Relaxed structures: P63/mmc BN(0001) on R-3m LiCoO2(0001)

8 cells of BN(0001) on 6 of LiCoO2(0001), with [11-20] along [1-100]; the film is strained by −3.0% and −3.0% in the plane and −1.7% along its normal. The learned potential PET-MAD placed the film on the substrate, for up to three pairs of terminations. DFT then relaxed up to 6 Å on each side of the interface, with the rest of the substrate held and the rest of the film rigid, and the same atoms of each slab alone.

The interface (48 B, 24 Co, 24 Li, 48 N and 48 O atoms), relaxed in r2SCAN+rVV10:
192
Lattice="-4.2046 -2.4275 0 4.2046 -7.2826 0 0 0 50.4" pbc="T T F"
Li -0.043 -6.499 6.972
Li -1.445 -4.071 6.972
Li -2.846 -1.644 6.972
O -1.389 -7.276 7.915
O 1.384 -7.295 7.853
O -0.018 -4.867 7.853
O -2.791 -4.849 7.915
O -4.192 -2.421 7.915
O -1.419 -2.439 7.853
Co -0.008 -8.097 8.919
Co -1.409 -5.669 8.919
Co 1.41 -5.661 8.87
Co -2.811 -3.242 8.919
Co 0.009 -3.233 8.87
Co -1.393 -0.806 8.87
O 0.015 -6.466 9.918
O 2.788 -6.482 9.903
O 1.386 -4.055 9.903
O -1.387 -4.038 9.918
O -2.788 -1.611 9.918
O -0.015 -1.627 9.903
Li -1.397 -7.281 11.216
Li 1.404 -7.285 11.208
Li -2.799 -4.854 11.216
Li 0.002 -4.857 11.208
Li -4.2 -2.426 11.216
Li -1.399 -2.43 11.208
O 0 -8.092 12.52
O -1.401 -5.664 12.52
O 1.401 -5.664 12.52
O -2.803 -3.237 12.52
O 0 -3.237 12.52
O -1.401 -0.809 12.52
Co 0 -6.473 13.541
Co 2.803 -6.473 13.541
Co -1.401 -4.046 13.541
Co 1.401 -4.046 13.541
Co -2.803 -1.618 13.541
Co 0 -1.618 13.541
O 1.402 -7.283 14.562
O 0 -4.855 14.562
O 2.803 -4.855 14.562
O -1.401 -2.428 14.562
O 1.401 -2.427 14.562
O 0 0 14.562
Li 0 -8.092 15.851
Li -1.401 -5.664 15.851
Li 1.401 -5.664 15.851
Li -2.803 -3.237 15.851
Li 0 -3.237 15.851
Li -1.401 -0.809 15.851
O 0 -6.473 17.14
O 2.803 -6.473 17.14
O -1.401 -4.046 17.14
O 1.401 -4.046 17.14
O -2.803 -1.618 17.14
O 0 -1.618 17.14
Co 1.402 -7.283 18.161
Co 0 -4.855 18.161
Co 2.803 -4.855 18.161
Co -1.401 -2.428 18.161
Co 1.401 -2.427 18.161
Co 0 0 18.161
O 0 -8.092 19.182
O -1.401 -5.664 19.182
O 1.401 -5.664 19.182
O -2.803 -3.237 19.182
O 0 -3.237 19.182
O -1.401 -0.809 19.182
Li 0.005 -6.473 20.474
Li 2.801 -6.476 20.464
Li -1.398 -4.042 20.472
Li 1.398 -4.049 20.46
Li -2.799 -1.616 20.476
Li -0.004 -1.618 20.463
O -1.385 -7.279 21.779
O 1.394 -7.291 21.768
O -0.007 -4.862 21.76
O -2.79 -4.845 21.776
O -4.192 -2.42 21.784
O -1.412 -2.429 21.765
Co -0.006 -8.098 22.811
Co -1.41 -5.671 22.799
Co 1.414 -5.659 22.769
Co -2.811 -3.24 22.808
Co 0.012 -3.229 22.766
Co -1.389 -0.802 22.778
O 0.02 -6.466 23.82
O 2.794 -6.477 23.788
O -1.386 -4.036 23.817
O 1.39 -4.05 23.771
O -2.779 -1.606 23.838
O -0.006 -1.625 23.782
Li 1.426 -7.257 24.725
Li 0.002 -4.853 24.682
Li -1.363 -2.426 24.714
N -0.722 -5.374 26.838
B -1.44 -4.156 26.89
N 1.372 -4.161 26.903
N -0.741 -2.926 26.909
B 0.674 -2.935 26.894
B -1.426 -6.595 26.955
B 0.678 -5.376 26.995
N -2.834 -4.153 27.021
N -0.734 -7.79 27.239
N 1.375 -6.592 27.158
B -3.529 -2.951 27.24
B -1.427 -1.732 27.243
B 0.667 -7.804 27.3
B 2.781 -6.585 27.278
N -2.826 -1.738 27.375
N -0.725 -0.523 27.372
N -1.495 -6.449 30.248
B -0.797 -5.231 30.234
N 0.608 -5.236 30.235
B 1.306 -4.017 30.233
N -1.499 -4.013 30.284
N 0.602 -2.8 30.285
B -0.798 -7.657 30.424
B 1.305 -6.444 30.423
B -2.9 -4.016 30.391
B -0.798 -2.802 30.393
N 0.603 -7.656 30.524
N 2.705 -6.442 30.526
B 1.306 -8.874 30.582
B 3.408 -7.66 30.583
N -3.597 -2.809 30.581
N -1.494 -1.595 30.581
N 1.317 -8.892 33.712
N -0.785 -7.679 33.712
B 0.616 -7.679 33.712
N 3.419 -7.679 33.712
B -1.486 -6.465 33.712
N 1.317 -6.465 33.712
B 2.719 -6.465 33.712
N -0.785 -5.251 33.712
B 0.616 -5.251 33.712
N -2.888 -4.037 33.712
B -1.486 -4.037 33.712
N 1.317 -4.037 33.712
B -3.588 -2.824 33.712
N -0.785 -2.824 33.712
B 0.616 -2.824 33.712
B -1.486 -1.61 33.712
B 1.317 -8.892 36.893
B -0.785 -7.679 36.893
N 0.616 -7.679 36.893
B 3.419 -7.679 36.893
N -1.486 -6.465 36.893
B 1.317 -6.465 36.893
N 2.719 -6.465 36.893
B -0.785 -5.251 36.893
N 0.616 -5.251 36.893
B -2.888 -4.037 36.893
N -1.486 -4.037 36.893
B 1.317 -4.037 36.893
N -3.588 -2.824 36.893
B -0.785 -2.824 36.893
N 0.616 -2.824 36.893
N -1.486 -1.61 36.893
N 1.317 -8.92 40.157
N -0.785 -7.707 40.157
B 0.616 -7.706 40.157
N 3.42 -7.707 40.157
B -1.486 -6.492 40.157
N 1.317 -6.493 40.157
B 2.719 -6.492 40.157
N -0.785 -5.279 40.157
B 0.616 -5.279 40.157
N -2.887 -4.065 40.157
B -1.486 -4.065 40.157
N 1.317 -4.065 40.157
B -3.588 -2.851 40.157
N -0.785 -2.852 40.157
B 0.616 -2.851 40.157
B -1.486 -1.637 40.157
B 1.326 -8.893 43.441
B -0.776 -7.679 43.441
N 0.625 -7.679 43.437
B 3.428 -7.679 43.441
N -1.477 -6.465 43.437
B 1.326 -6.465 43.441
N 2.727 -6.465 43.437
B -0.776 -5.252 43.441
N 0.625 -5.252 43.437
B -2.879 -4.038 43.441
N -1.477 -4.038 43.437
B 1.326 -4.038 43.441
N -3.58 -2.824 43.437
B -0.776 -2.824 43.441
N 0.625 -2.824 43.437
N -1.477 -1.61 43.437

The strained slab of P63/mmc BN(0001) alone (48 B and 48 N atoms), relaxed in r2SCAN+rVV10:
96
Lattice="-4.2046 -2.4275 0 4.2046 -7.2826 0 0 0 30.24" pbc="T T F"
N -0.828 -5.205 6.825
N 1.274 -3.991 6.825
B -1.524 -6.426 6.854
B 0.578 -5.212 6.854
N -0.822 -7.642 6.976
N 1.28 -6.428 6.976
B -1.525 -3.997 7.038
B 0.577 -2.784 7.038
B 0.577 -7.639 7.111
B 2.68 -6.425 7.111
N -2.925 -4 7.165
N -0.823 -2.786 7.165
N 1.274 -8.846 7.32
N 3.377 -7.632 7.32
B -3.627 -2.785 7.296
B -1.524 -1.571 7.296
N -1.493 -6.46 10.24
N 0.609 -5.246 10.24
B -0.794 -5.243 10.265
B 1.308 -4.029 10.265
B -0.794 -7.671 10.382
B 1.308 -6.457 10.382
B -2.896 -4.03 10.439
N -1.495 -4.029 10.359
B -0.793 -2.816 10.439
N 0.608 -2.816 10.359
B 1.308 -8.884 10.548
N 0.607 -7.669 10.469
B 3.41 -7.67 10.548
N 2.709 -6.455 10.469
N -3.595 -2.818 10.564
N -1.493 -1.605 10.564
N 1.309 -8.883 13.696
N -0.793 -7.669 13.696
B 0.608 -7.669 13.696
N 3.411 -7.669 13.696
B -1.494 -6.455 13.696
N 1.309 -6.455 13.696
B 2.71 -6.455 13.696
N -0.793 -5.241 13.696
B 0.608 -5.241 13.696
N -2.896 -4.028 13.696
B -1.494 -4.028 13.696
N 1.309 -4.028 13.696
B -3.596 -2.814 13.696
N -0.793 -2.814 13.696
B 0.608 -2.814 13.696
B -1.494 -1.6 13.696
B 1.309 -8.883 16.876
B -0.793 -7.669 16.876
N 0.608 -7.669 16.876
B 3.411 -7.669 16.876
N -1.494 -6.455 16.876
B 1.309 -6.455 16.876
N 2.71 -6.455 16.876
B -0.793 -5.241 16.876
N 0.608 -5.241 16.876
B -2.896 -4.028 16.876
N -1.494 -4.028 16.876
B 1.309 -4.028 16.876
N -3.596 -2.814 16.876
B -0.793 -2.814 16.876
N 0.608 -2.814 16.876
N -1.494 -1.6 16.876
N 1.309 -8.911 20.141
N -0.793 -7.697 20.141
B 0.608 -7.696 20.14
N 3.412 -7.697 20.141
B -1.494 -6.483 20.14
N 1.309 -6.483 20.141
B 2.711 -6.483 20.14
N -0.793 -5.269 20.141
B 0.608 -5.269 20.14
N -2.895 -4.055 20.141
B -1.494 -4.055 20.14
N 1.309 -4.055 20.141
B -3.596 -2.841 20.14
N -0.793 -2.842 20.141
B 0.608 -2.841 20.14
B -1.494 -1.628 20.14
B 1.318 -8.883 23.424
B -0.785 -7.669 23.424
N 0.617 -7.669 23.42
B 3.42 -7.669 23.424
N -1.485 -6.456 23.42
B 1.318 -6.455 23.424
N 2.719 -6.456 23.42
B -0.785 -5.242 23.424
N 0.617 -5.242 23.42
B -2.887 -4.028 23.424
N -1.485 -4.028 23.42
B 1.318 -4.028 23.424
N -3.588 -2.814 23.42
B -0.785 -2.814 23.424
N 0.617 -2.814 23.42
N -1.485 -1.601 23.42
